Relaxed structures from a DFT study of OH adsorbed on θ-TaN(0001), with a full layer of NH in the places of the next N

They can include metastable forms and reference structures, such as a clean host or a free molecule. Learned potentials proposed many of the starting structures, and made any amorphous part.

A slab (H13N48OTa48), relaxed in r2SCAN+rVV10 with the first 36 atoms held:
110
Lattice="10.1499 0 0 -5.0749 8.79 0 0 0 28" pbc="T T F"
Ta 0 0 5
Ta 5.075 0 5
Ta 2.537 1.465 5
Ta 7.612 1.465 5
Ta 0 2.93 5
Ta 5.075 2.93 5
Ta -2.537 4.395 5
Ta 2.537 4.395 5
Ta 0 5.86 5
Ta 5.075 5.86 5
Ta -2.537 7.325 5
Ta 2.537 7.325 5
N 3.383 0 6.44
N 8.458 0 6.44
N 0.846 1.465 6.44
N 5.921 1.465 6.44
N -1.692 2.93 6.44
N 3.383 2.93 6.44
N 0.846 4.395 6.44
N 5.921 4.395 6.44
N -1.692 5.86 6.44
N 3.383 5.86 6.44
N -4.229 7.325 6.44
N 0.846 7.325 6.44
Ta 0 0 7.88
Ta 5.075 0 7.88
Ta 2.537 1.465 7.88
Ta 7.612 1.465 7.88
Ta 0 2.93 7.88
Ta 5.075 2.93 7.88
Ta -2.537 4.395 7.88
Ta 2.537 4.395 7.88
Ta 0 5.86 7.88
Ta 5.075 5.86 7.88
Ta -2.537 7.325 7.88
Ta 2.537 7.325 7.88
N 3.388 0 9.308
N 8.459 0.002 9.31
N 0.843 1.459 9.307
N 5.923 1.47 9.31
N -1.698 2.939 9.327
N 3.384 2.932 9.31
N 0.842 4.393 9.303
N 5.932 4.394 9.327
N -1.697 5.85 9.322
N 3.379 5.855 9.307
N 0.844 7.33 9.308
N 5.921 7.321 9.303
Ta 5.082 0.012 10.763
Ta 2.539 1.465 10.757
Ta 7.622 1.469 10.777
Ta -0.002 2.918 10.758
Ta 5.073 2.94 10.777
Ta 2.524 4.389 10.757
Ta -0.003 5.869 10.756
Ta 5.065 5.852 10.758
Ta -2.529 7.327 10.756
Ta 2.537 7.327 10.757
Ta 5.076 8.775 10.757
Ta -2.536 4.398 10.879
N -1.64 2.855 12.136
N 5.83 4.403 12.136
N -1.648 5.936 12.135
N 8.457 0.002 12.174
N 0.845 1.451 12.164
N 5.933 1.486 12.194
N 3.386 2.93 12.174
N 0.816 4.389 12.174
N 3.371 5.852 12.164
N 0.842 7.325 12.163
N 5.93 7.296 12.174
N -1.69 8.786 12.163
Ta 5.083 0.014 13.631
Ta 2.54 1.451 13.605
Ta -0.014 2.85 13.61
Ta 2.498 4.379 13.611
Ta 5.012 5.808 13.61
Ta -0.018 5.897 13.601
Ta -2.497 7.327 13.601
Ta 2.524 7.32 13.605
Ta 5.081 8.748 13.611
Ta 7.639 1.48 13.665
Ta 5.074 2.96 13.665
N 0.871 1.416 14.838
N 3.346 2.911 14.848
N 0.745 4.375 14.816
N 3.328 5.858 14.838
N 5.954 7.228 14.816
N 0.837 7.315 14.849
N 3.385 8.749 14.847
N -1.696 8.777 14.848
N 5.92 1.464 14.903
N -1.691 5.861 15
N -1.517 2.654 15.137
N 5.595 4.408 15.136
Ta 7.502 4.204 15.507
H 0.916 1.485 15.847
H 0.681 4.379 15.829
H 3.366 5.931 15.847
H -1.387 6.386 15.823
H 5.989 7.176 15.829
H 3.298 0.006 15.857
H 5.892 1.415 15.915
H -1.098 2.174 15.93
H 3.361 2.884 15.86
H 4.97 4.53 15.93
H 0.893 7.255 15.857
H 3.354 8.749 15.86
O 7.371 3.972 17.4
H 6.979 3.269 17.928

A slab (H13N48OTa48, net moment 2.7 μB), relaxed in r2SCAN+rVV10 with the first 36 atoms held:
110
Lattice="10.1499 0 0 -5.0749 8.79 0 0 0 28" pbc="T T F"
Ta 0 0 5
Ta 5.075 0 5
Ta 2.537 1.465 5
Ta 7.612 1.465 5
Ta 0 2.93 5
Ta 5.075 2.93 5
Ta -2.537 4.395 5
Ta 2.537 4.395 5
Ta 0 5.86 5
Ta 5.075 5.86 5
Ta -2.537 7.325 5
Ta 2.537 7.325 5
N 3.383 0 6.44
N 8.458 0 6.44
N 0.846 1.465 6.44
N 5.921 1.465 6.44
N -1.692 2.93 6.44
N 3.383 2.93 6.44
N 0.846 4.395 6.44
N 5.921 4.395 6.44
N -1.692 5.86 6.44
N 3.383 5.86 6.44
N -4.229 7.325 6.44
N 0.846 7.325 6.44
Ta 0 0 7.88
Ta 5.075 0 7.88
Ta 2.537 1.465 7.88
Ta 7.612 1.465 7.88
Ta 0 2.93 7.88
Ta 5.075 2.93 7.88
Ta -2.537 4.395 7.88
Ta 2.537 4.395 7.88
Ta 0 5.86 7.88
Ta 5.075 5.86 7.88
Ta -2.537 7.325 7.88
Ta 2.537 7.325 7.88
N 3.384 -0.001 9.314
N 0.846 1.464 9.314
N 5.92 1.465 9.313
N -1.692 2.93 9.313
N 3.383 2.93 9.314
N 0.846 4.396 9.314
N 5.92 4.395 9.314
N -1.691 5.86 9.314
N 3.383 5.859 9.314
N -4.229 7.324 9.313
N 0.845 7.325 9.314
N 3.383 8.788 9.313
Ta -0.001 -0.001 10.771
Ta 5.076 0 10.77
Ta 2.538 1.465 10.77
Ta 7.613 1.462 10.765
Ta 0.001 2.927 10.765
Ta 5.076 2.929 10.771
Ta 2.536 4.393 10.771
Ta 7.612 4.395 10.765
Ta 0 5.859 10.771
Ta 5.075 5.86 10.769
Ta -2.538 7.324 10.77
Ta 2.537 7.323 10.769
N 8.461 2.921 12.134
N 8.46 0.004 12.175
N 0.839 1.465 12.174
N 5.926 1.47 12.18
N 3.389 2.93 12.177
N 0.837 4.392 12.18
N 5.923 4.392 12.175
N -1.692 5.855 12.175
N 3.381 5.856 12.173
N -4.232 7.33 12.177
N 0.842 7.319 12.177
N -1.689 8.789 12.173
Ta 5.065 0.003 13.638
Ta 2.552 1.451 13.636
Ta 5.068 2.933 13.64
Ta 2.538 4.403 13.64
Ta 0 5.869 13.64
Ta 5.055 5.865 13.637
Ta -2.533 7.343 13.638
Ta 2.541 7.305 13.636
Ta 5.074 8.789 13.641
Ta 7.646 1.479 13.66
Ta -0.031 2.906 13.659
Ta 7.619 4.379 13.665
N -1.711 2.966 14.794
N 3.387 0.001 14.868
N 0.869 1.466 14.865
N 5.917 1.468 14.867
N 3.369 2.929 14.87
N 0.843 4.398 14.867
N 5.908 4.41 14.863
N -1.699 5.877 14.863
N 3.379 5.856 14.868
N 0.852 7.337 14.869
N 5.927 7.312 14.872
N 3.369 8.771 14.866
H 8.394 0.014 15.877
H 0.867 1.533 15.876
H 5.955 1.491 15.879
H 3.382 2.934 15.882
H 0.802 4.378 15.879
H 6.014 4.416 15.873
H -1.75 5.788 15.873
H 3.39 5.854 15.879
H -4.206 7.287 15.884
H 0.844 7.331 15.881
H -1.688 8.784 15.879
H -2.034 3.55 16.441
O -2.276 3.983 17.3
H -1.948 3.391 17.98

A slab (H13N48OTa48, net moment 4.1 μB), relaxed in r2SCAN+rVV10 with the first 36 atoms held:
110
Lattice="10.1499 0 0 -5.0749 8.79 0 0 0 28" pbc="T T F"
Ta 0 0 5
Ta 5.075 0 5
Ta 2.537 1.465 5
Ta 7.612 1.465 5
Ta 0 2.93 5
Ta 5.075 2.93 5
Ta -2.537 4.395 5
Ta 2.537 4.395 5
Ta 0 5.86 5
Ta 5.075 5.86 5
Ta -2.537 7.325 5
Ta 2.537 7.325 5
N 3.383 0 6.44
N 8.458 0 6.44
N 0.846 1.465 6.44
N 5.921 1.465 6.44
N -1.692 2.93 6.44
N 3.383 2.93 6.44
N 0.846 4.395 6.44
N 5.921 4.395 6.44
N -1.692 5.86 6.44
N 3.383 5.86 6.44
N -4.229 7.325 6.44
N 0.846 7.325 6.44
Ta 0 0 7.88
Ta 5.075 0 7.88
Ta 2.537 1.465 7.88
Ta 7.612 1.465 7.88
Ta 0 2.93 7.88
Ta 5.075 2.93 7.88
Ta -2.537 4.395 7.88
Ta 2.537 4.395 7.88
Ta 0 5.86 7.88
Ta 5.075 5.86 7.88
Ta -2.537 7.325 7.88
Ta 2.537 7.325 7.88
N 0.846 1.464 9.314
N 5.92 1.465 9.313
N -1.692 2.931 9.312
N 3.383 2.929 9.313
N 0.846 4.395 9.313
N 5.92 4.395 9.314
N -1.691 5.86 9.314
N 3.383 5.859 9.314
N -4.229 7.324 9.313
N 0.846 7.324 9.314
N -1.692 8.789 9.314
N 3.383 8.789 9.313
Ta 5.075 0.001 10.769
Ta 2.537 1.465 10.77
Ta 7.612 1.463 10.765
Ta 0.001 2.928 10.765
Ta 5.075 2.929 10.771
Ta 2.536 4.393 10.77
Ta 7.611 4.396 10.766
Ta -0.001 5.859 10.77
Ta 5.075 5.86 10.77
Ta -2.538 7.324 10.77
Ta 2.538 7.324 10.769
Ta 5.074 8.789 10.771
N 8.456 2.921 12.135
N 8.46 0.005 12.177
N 0.838 1.465 12.173
N 5.925 1.472 12.177
N 3.388 2.929 12.178
N 0.84 4.394 12.177
N 5.921 4.389 12.174
N -1.69 5.858 12.175
N 3.379 5.857 12.174
N -4.231 7.33 12.178
N 0.843 7.32 12.175
N -1.689 8.788 12.173
Ta -0.001 0.001 13.641
Ta 5.065 0.002 13.637
Ta 2.551 1.449 13.636
Ta 5.073 2.932 13.642
Ta 2.54 4.402 13.641
Ta 0.008 5.874 13.638
Ta 5.053 5.863 13.637
Ta -2.533 7.341 13.639
Ta 2.545 7.311 13.636
Ta 7.638 1.496 13.659
Ta -0.03 2.905 13.661
Ta 7.608 4.379 13.662
N -1.687 2.972 14.797
N 0.873 1.465 14.865
N 5.916 1.456 14.867
N 3.369 2.925 14.871
N 0.846 4.401 14.862
N 5.907 4.412 14.868
N -1.692 5.866 14.863
N 3.379 5.858 14.868
N 0.853 7.336 14.868
N 5.926 7.312 14.87
N -1.686 8.788 14.868
N 3.371 8.777 14.866
H 8.408 0.011 15.878
H 5.945 1.447 15.879
H 0.861 1.556 15.873
H 3.359 2.929 15.883
H 0.769 4.374 15.874
H 5.985 4.421 15.877
H -1.682 5.788 15.875
H 3.372 5.858 15.879
H -4.205 7.293 15.882
H 0.84 7.317 15.88
H -1.677 8.78 15.879
H -1.335 3.597 16.414
O -1.084 4.033 17.269
H -1.415 3.442 17.95

A slab (H13N48OTa48), relaxed in rev-vdW-DF2 with the first 36 atoms held:
110
Lattice="10.1844 0 0 -5.0922 8.8199 0 0 0 28.0952" pbc="T T F"
Ta 0 0 5.017
Ta 5.092 0 5.017
Ta 2.546 1.47 5.017
Ta 7.638 1.47 5.017
Ta 0 2.94 5.017
Ta 5.092 2.94 5.017
Ta -2.546 4.41 5.017
Ta 2.546 4.41 5.017
Ta 0 5.88 5.017
Ta 5.092 5.88 5.017
Ta -2.546 7.35 5.017
Ta 2.546 7.35 5.017
N 3.394 0 6.462
N 8.487 0 6.462
N 0.849 1.47 6.462
N 5.941 1.47 6.462
N -1.698 2.94 6.462
N 3.395 2.94 6.462
N 0.849 4.41 6.462
N 5.941 4.41 6.462
N -1.698 5.88 6.462
N 3.394 5.88 6.462
N -4.243 7.35 6.462
N 0.849 7.35 6.462
Ta 0 0 7.907
Ta 5.092 0 7.907
Ta 2.546 1.47 7.907
Ta 7.638 1.47 7.907
Ta 0 2.94 7.907
Ta 5.092 2.94 7.907
Ta -2.546 4.41 7.907
Ta 2.546 4.41 7.907
Ta 0 5.88 7.907
Ta 5.092 5.88 7.907
Ta -2.546 7.35 7.907
Ta 2.546 7.35 7.907
N 8.488 0.001 9.337
N 0.846 1.469 9.337
N 5.943 1.474 9.335
N 3.394 2.942 9.337
N 0.844 4.409 9.335
N 3.395 5.877 9.337
N 0.846 7.35 9.337
N 5.942 7.346 9.335
N -1.696 8.818 9.337
N -1.706 2.953 9.359
N 5.956 4.409 9.359
N -1.705 5.866 9.359
Ta 5.096 0.007 10.794
Ta 2.545 1.47 10.793
Ta 7.645 1.471 10.801
Ta -0.005 2.934 10.801
Ta 5.09 2.946 10.801
Ta 2.538 4.409 10.794
Ta -0.004 5.883 10.801
Ta 5.09 5.873 10.801
Ta -2.542 7.348 10.801
Ta 2.546 7.349 10.793
Ta 5.095 8.812 10.794
Ta -2.546 4.41 10.92
N 3.398 0 12.202
N 8.488 -0.001 12.205
N 0.848 1.469 12.204
N 5.948 1.482 12.209
N -1.647 2.851 12.172
N 3.394 2.941 12.205
N 0.836 4.409 12.209
N 5.838 4.409 12.172
N 3.394 5.879 12.204
N -1.645 5.971 12.175
N 5.946 7.339 12.21
N 0.847 7.353 12.202
Ta 2.545 1.469 13.645
Ta 2.546 7.348 13.645
Ta 5.102 0.017 13.655
Ta 7.66 1.484 13.673
Ta -0.025 2.928 13.67
Ta 5.094 2.966 13.673
Ta 2.527 4.409 13.658
Ta -0.021 5.893 13.669
Ta 5.095 5.852 13.671
Ta -2.524 7.338 13.669
Ta 5.101 8.803 13.658
N 3.393 0.02 14.88
N 0.864 1.465 14.882
N 5.942 1.472 14.906
N 3.379 2.928 14.882
N 0.84 4.41 14.905
N 3.382 5.891 14.882
N -4.239 7.342 14.905
N 0.867 7.359 14.88
N 3.393 8.801 14.882
Ta -2.543 4.418 14.985
N 8.622 2.685 15.099
N 5.65 4.399 15.1
N -1.544 6.145 15.086
H 3.367 0.016 15.901
H 0.891 1.498 15.903
H 5.931 1.452 15.928
H 3.395 2.903 15.903
H 0.832 4.419 15.927
H 3.397 5.931 15.903
H -4.227 7.34 15.928
H 0.875 7.333 15.901
H 3.363 8.801 15.903
H -1.291 2.319 16.016
H 5.195 4.451 16.015
H -1.339 6.5 16.024
O -2.471 4.545 16.951
H 7.292 3.832 17.46

A slab (H13N48OTa48), relaxed in vdW-DF2 with the first 36 atoms held:
110
Lattice="10.427 0 0 -5.2135 9.03 0 0 0 28.7644" pbc="T T F"
Ta 0 0 5.137
Ta 5.214 0 5.137
Ta 2.606 1.505 5.137
Ta 7.82 1.505 5.137
Ta 0 3.01 5.137
Ta 5.214 3.01 5.137
Ta -2.606 4.515 5.137
Ta 2.606 4.515 5.137
Ta 0 6.02 5.137
Ta 5.213 6.02 5.137
Ta -2.606 7.525 5.137
Ta 2.606 7.525 5.137
N 3.475 0 6.616
N 8.689 0 6.616
N 0.869 1.505 6.616
N 6.083 1.505 6.616
N -1.738 3.01 6.616
N 3.475 3.01 6.616
N 0.869 4.515 6.616
N 6.083 4.515 6.616
N -1.738 6.02 6.616
N 3.475 6.02 6.616
N -4.345 7.525 6.616
N 0.869 7.525 6.616
Ta 0 0 8.095
Ta 5.214 0 8.095
Ta 2.606 1.505 8.095
Ta 7.82 1.505 8.095
Ta 0 3.01 8.095
Ta 5.214 3.01 8.095
Ta -2.606 4.515 8.095
Ta 2.606 4.515 8.095
Ta 0 6.02 8.095
Ta 5.213 6.02 8.095
Ta -2.606 7.525 8.095
Ta 2.606 7.525 8.095
N 8.691 0 9.559
N 0.866 1.503 9.559
N 6.084 1.508 9.556
N 3.475 3.012 9.559
N 8.682 3.02 9.58
N 0.864 4.514 9.556
N 6.095 4.514 9.58
N -1.744 6.009 9.58
N 3.475 6.016 9.559
N 0.866 7.525 9.559
N 6.084 7.52 9.556
N -1.736 9.028 9.559
Ta 5.219 0.009 11.052
Ta 2.606 1.504 11.051
Ta 7.828 1.507 11.06
Ta -0.006 3.003 11.059
Ta 5.211 3.018 11.061
Ta 2.595 4.513 11.052
Ta -0.006 6.024 11.059
Ta 5.21 6.012 11.06
Ta -2.601 7.522 11.06
Ta 2.607 7.524 11.051
Ta 5.217 9.019 11.052
Ta -2.607 4.515 11.185
N 3.479 0.001 12.493
N 0.869 1.501 12.495
N 6.092 1.522 12.503
N -1.685 2.917 12.459
N 3.472 3.01 12.495
N 0.85 4.513 12.502
N 5.975 4.514 12.459
N 3.472 6.018 12.495
N -1.684 6.113 12.461
N 0.868 7.529 12.493
N 6.09 7.507 12.503
N 3.477 9.027 12.495
Ta 5.224 0.019 13.981
Ta 2.605 1.502 13.973
Ta 7.844 1.517 14.001
Ta -0.024 2.99 13.997
Ta 5.211 3.037 14.001
Ta 2.583 4.512 13.983
Ta -0.022 6.037 13.995
Ta 5.208 5.989 13.998
Ta -2.582 7.514 13.996
Ta 2.605 7.523 13.973
Ta 5.223 9.009 13.983
N 3.477 0.019 15.219
N 0.885 1.493 15.22
N 6.087 1.512 15.243
N 3.454 2.999 15.221
N 0.85 4.514 15.239
N 3.457 6.028 15.221
N -4.336 7.509 15.24
N 0.885 7.536 15.219
N 3.476 9.007 15.221
Ta 7.817 4.516 15.437
N -1.593 6.27 15.439
N 8.821 2.76 15.456
N 5.796 4.504 15.459
H 3.451 0.015 16.235
H 0.908 1.523 16.237
H 3.467 2.976 16.238
H 3.47 6.062 16.237
H 0.894 7.511 16.235
H 3.449 9.007 16.238
H 6.075 1.492 16.261
H -1.323 2.36 16.349
H 0.846 4.522 16.257
H -4.328 7.511 16.258
H 5.305 4.548 16.351
H -1.366 6.663 16.352
O -2.534 4.646 17.427
H 7.483 3.955 17.971

A slab (H13N48OTa48), relaxed in RPBE with the first 36 atoms held:
110
Lattice="10.2676 0 0 -5.1338 8.892 0 0 0 28.3248" pbc="T T F"
Ta 0 0 5.058
Ta 5.134 0 5.058
Ta 2.566 1.482 5.058
Ta 7.7 1.482 5.058
Ta 0 2.964 5.058
Ta 5.134 2.964 5.058
Ta -2.566 4.446 5.058
Ta 2.566 4.446 5.058
Ta 0 5.928 5.058
Ta 5.134 5.928 5.058
Ta -2.566 7.41 5.058
Ta 2.566 7.41 5.058
N 3.422 0 6.515
N 8.556 0 6.515
N 0.856 1.482 6.515
N 5.99 1.482 6.515
N -1.712 2.964 6.515
N 3.422 2.964 6.515
N 0.856 4.446 6.515
N 5.99 4.446 6.515
N -1.712 5.928 6.515
N 3.422 5.928 6.515
N -4.278 7.41 6.515
N 0.856 7.41 6.515
Ta 0 0 7.971
Ta 5.134 0 7.971
Ta 2.566 1.482 7.971
Ta 7.7 1.482 7.971
Ta 0 2.964 7.971
Ta 5.134 2.964 7.971
Ta -2.566 4.446 7.971
Ta 2.566 4.446 7.971
Ta 0 5.928 7.971
Ta 5.134 5.928 7.971
Ta -2.566 7.41 7.971
Ta 2.566 7.41 7.971
N 8.558 0.001 9.413
N 0.852 1.48 9.413
N 5.991 1.486 9.411
N 3.422 2.966 9.413
N 8.548 2.976 9.435
N 0.851 4.445 9.411
N 6.005 4.445 9.435
N -1.719 5.914 9.435
N 3.422 5.924 9.413
N 0.853 7.41 9.413
N 5.991 7.405 9.411
N -1.71 8.889 9.413
Ta 5.138 0.008 10.883
Ta 2.566 1.481 10.881
Ta 7.708 1.483 10.891
Ta -0.005 2.957 10.89
Ta 5.131 2.97 10.891
Ta 2.557 4.444 10.882
Ta -0.005 5.931 10.89
Ta 5.13 5.92 10.89
Ta -2.562 7.407 10.89
Ta 2.567 7.409 10.881
Ta 5.137 8.882 10.882
Ta -2.567 4.446 11.011
N 3.426 0 12.301
N 0.855 1.478 12.304
N 5.997 1.496 12.311
N 8.61 2.868 12.269
N 3.419 2.964 12.304
N 0.84 4.444 12.31
N 5.88 4.445 12.268
N 3.42 5.926 12.304
N -1.656 6.024 12.271
N 0.854 7.413 12.301
N 5.995 7.395 12.31
N 3.424 8.889 12.304
Ta 5.144 0.017 13.764
Ta 2.565 1.479 13.755
Ta 7.724 1.494 13.786
Ta -0.026 2.946 13.782
Ta 5.132 2.99 13.787
Ta 2.545 4.444 13.767
Ta -0.023 5.943 13.781
Ta 5.132 5.897 13.783
Ta -2.543 7.397 13.781
Ta 2.565 7.407 13.755
Ta 5.143 8.872 13.767
N 3.422 0.019 14.995
N 0.872 1.472 14.997
N 5.991 1.484 15.022
N 3.402 2.952 14.997
N 0.843 4.445 15.018
N 3.406 5.937 14.997
N 0.873 7.42 14.995
N 5.995 7.399 15.019
N 3.422 8.868 14.997
N 8.691 2.708 15.227
Ta -2.567 4.448 15.152
N 5.698 4.434 15.229
N -1.563 6.184 15.211
H 3.396 0.018 16.013
H 0.9 1.501 16.014
H 5.979 1.463 16.04
H 3.412 2.927 16.015
H 0.836 4.452 16.037
H 3.416 5.976 16.014
H -4.263 7.397 16.038
H 0.884 7.396 16.013
H 3.395 8.864 16.015
H -1.299 2.328 16.132
H 5.229 4.485 16.133
H -1.35 6.554 16.138
O -2.494 4.574 17.134
H 7.354 3.864 17.643

A slab (H13N48OTa48), relaxed in rev-vdW-DF2 with the first 36 atoms held:
110
Lattice="10.1844 0 0 -5.0922 8.8199 0 0 0 28.0952" pbc="T T F"
Ta 0 0 5.017
Ta 5.092 0 5.017
Ta 2.546 1.47 5.017
Ta 7.638 1.47 5.017
Ta 0 2.94 5.017
Ta 5.092 2.94 5.017
Ta -2.546 4.41 5.017
Ta 2.546 4.41 5.017
Ta 0 5.88 5.017
Ta 5.092 5.88 5.017
Ta -2.546 7.35 5.017
Ta 2.546 7.35 5.017
N 3.394 0 6.462
N 8.487 0 6.462
N 0.849 1.47 6.462
N 5.941 1.47 6.462
N -1.698 2.94 6.462
N 3.395 2.94 6.462
N 0.849 4.41 6.462
N 5.941 4.41 6.462
N -1.698 5.88 6.462
N 3.394 5.88 6.462
N -4.243 7.35 6.462
N 0.849 7.35 6.462
Ta 0 0 7.907
Ta 5.092 0 7.907
Ta 2.546 1.47 7.907
Ta 7.638 1.47 7.907
Ta 0 2.94 7.907
Ta 5.092 2.94 7.907
Ta -2.546 4.41 7.907
Ta 2.546 4.41 7.907
Ta 0 5.88 7.907
Ta 5.092 5.88 7.907
Ta -2.546 7.35 7.907
Ta 2.546 7.35 7.907
N 3.394 0 9.345
N 0.85 1.468 9.345
N 5.939 1.47 9.345
N -1.698 2.94 9.342
N 3.394 2.939 9.345
N 0.849 4.411 9.345
N 5.939 4.41 9.345
N -1.697 5.881 9.345
N 3.394 5.879 9.345
N -4.244 7.349 9.345
N 0.849 7.35 9.345
N 3.395 8.819 9.345
Ta 5.092 0 10.807
Ta 10.183 0.001 10.808
Ta 2.546 1.47 10.807
Ta 7.638 1.469 10.803
Ta 0 2.939 10.801
Ta 5.093 2.939 10.808
Ta 2.546 4.409 10.807
Ta 7.637 4.41 10.801
Ta -0.001 5.879 10.806
Ta 5.092 5.88 10.807
Ta -2.547 7.349 10.807
Ta 2.546 7.35 10.807
N 8.486 0.005 12.217
N 0.845 1.472 12.214
N 5.946 1.472 12.217
N 3.398 2.94 12.22
N 8.486 2.938 12.181
N 0.844 4.407 12.214
N 5.944 4.408 12.214
N -1.698 5.875 12.214
N 3.393 5.879 12.216
N 0.847 7.347 12.218
N -4.245 7.353 12.219
N -1.697 8.818 12.216
Ta 10.179 0.006 13.684
Ta 2.554 1.467 13.683
Ta 7.65 1.49 13.707
Ta -0.018 2.937 13.702
Ta 5.099 2.939 13.684
Ta 2.549 4.408 13.685
Ta 7.644 4.394 13.701
Ta -0.004 5.874 13.678
Ta 5.085 5.886 13.683
Ta 2.543 7.343 13.683
Ta -2.549 7.352 13.685
Ta -0.005 8.815 13.683
N -1.692 2.947 14.841
N 0.871 1.455 14.918
N 5.92 1.461 14.921
N 3.396 2.94 14.925
N 0.865 4.426 14.916
N 5.917 4.422 14.918
N -1.693 5.903 14.915
N 3.393 5.88 14.921
N 0.848 7.348 14.921
N -4.245 7.351 14.925
N -1.697 8.819 14.921
N 3.397 8.797 14.921
H 0.859 1.506 15.939
H 5.94 1.456 15.942
H 3.397 2.949 15.946
H 0.805 4.405 15.938
H 5.967 4.437 15.939
H -1.683 5.839 15.937
H 3.387 5.879 15.942
H 0.834 7.326 15.943
H -4.236 7.356 15.946
H -1.694 8.812 15.942
H 3.382 8.813 15.942
H -1.345 3.576 16.488
O -1.097 4.02 17.351
H -1.43 3.427 18.042

A slab (H13N48OTa48), relaxed in vdW-DF2 with the first 36 atoms held:
110
Lattice="10.427 0 0 -5.2135 9.03 0 0 0 28.7644" pbc="T T F"
Ta 0 0 5.137
Ta 5.214 0 5.137
Ta 2.606 1.505 5.137
Ta 7.82 1.505 5.137
Ta 0 3.01 5.137
Ta 5.214 3.01 5.137
Ta -2.606 4.515 5.137
Ta 2.606 4.515 5.137
Ta 0 6.02 5.137
Ta 5.213 6.02 5.137
Ta -2.606 7.525 5.137
Ta 2.606 7.525 5.137
N 3.475 0 6.616
N 8.689 0 6.616
N 0.869 1.505 6.616
N 6.083 1.505 6.616
N -1.738 3.01 6.616
N 3.475 3.01 6.616
N 0.869 4.515 6.616
N 6.083 4.515 6.616
N -1.738 6.02 6.616
N 3.475 6.02 6.616
N -4.345 7.525 6.616
N 0.869 7.525 6.616
Ta 0 0 8.095
Ta 5.214 0 8.095
Ta 2.606 1.505 8.095
Ta 7.82 1.505 8.095
Ta 0 3.01 8.095
Ta 5.214 3.01 8.095
Ta -2.606 4.515 8.095
Ta 2.606 4.515 8.095
Ta 0 6.02 8.095
Ta 5.213 6.02 8.095
Ta -2.606 7.525 8.095
Ta 2.606 7.525 8.095
N 3.475 -0.001 9.566
N 0.87 1.503 9.566
N 6.081 1.504 9.567
N -1.738 3.01 9.564
N 3.475 3.009 9.566
N 0.869 4.515 9.566
N 6.08 4.515 9.566
N -1.738 6.021 9.566
N 3.475 6.019 9.566
N -4.345 7.525 9.566
N 0.869 7.525 9.566
N 3.476 9.029 9.567
Ta 5.213 0 11.065
Ta 10.425 0.001 11.067
Ta 2.606 1.505 11.065
Ta 7.819 1.504 11.06
Ta 0 3.009 11.059
Ta 5.215 3.009 11.067
Ta 2.606 4.514 11.066
Ta 7.819 4.515 11.059
Ta -0.001 6.018 11.065
Ta 5.213 6.02 11.065
Ta -2.608 7.524 11.065
Ta 2.607 7.525 11.065
N 8.687 0.004 12.508
N 0.865 1.507 12.506
N 6.087 1.506 12.508
N 3.478 3.01 12.512
N 8.687 3.008 12.459
N 0.864 4.512 12.506
N 6.085 4.513 12.506
N -1.739 6.014 12.506
N 3.473 6.019 12.508
N -4.347 7.528 12.511
N 0.867 7.522 12.511
N -1.738 9.028 12.507
Ta 10.42 0.008 14.012
Ta 2.617 1.5 14.011
Ta 7.835 1.532 14.039
Ta -0.024 3.006 14.035
Ta 5.223 3.009 14.013
Ta 2.612 4.514 14.012
Ta 7.828 4.493 14.035
Ta -0.005 6.013 14.007
Ta 5.203 6.027 14.011
Ta -2.61 7.529 14.012
Ta 2.605 7.516 14.01
Ta -0.008 9.024 14.01
N -1.733 3.02 15.174
N 0.893 1.492 15.256
N 6.062 1.492 15.258
N 3.476 3.01 15.262
N 0.887 4.529 15.253
N 6.059 4.53 15.256
N -1.736 6.044 15.252
N 3.473 6.02 15.259
N -4.346 7.525 15.262
N 0.868 7.524 15.259
N -1.738 9.028 15.259
N 3.474 9.007 15.258
H 0.89 1.533 16.273
H 6.077 1.481 16.275
H 3.474 3.017 16.279
H 0.845 4.515 16.271
H 6.097 4.548 16.273
H -1.73 6 16.27
H 3.467 6.019 16.276
H -4.338 7.527 16.279
H 0.858 7.507 16.276
H -1.735 9.021 16.276
H 3.457 9.014 16.275
H -1.386 3.667 16.953
O -1.137 4.128 17.792
H -1.475 3.562 18.5
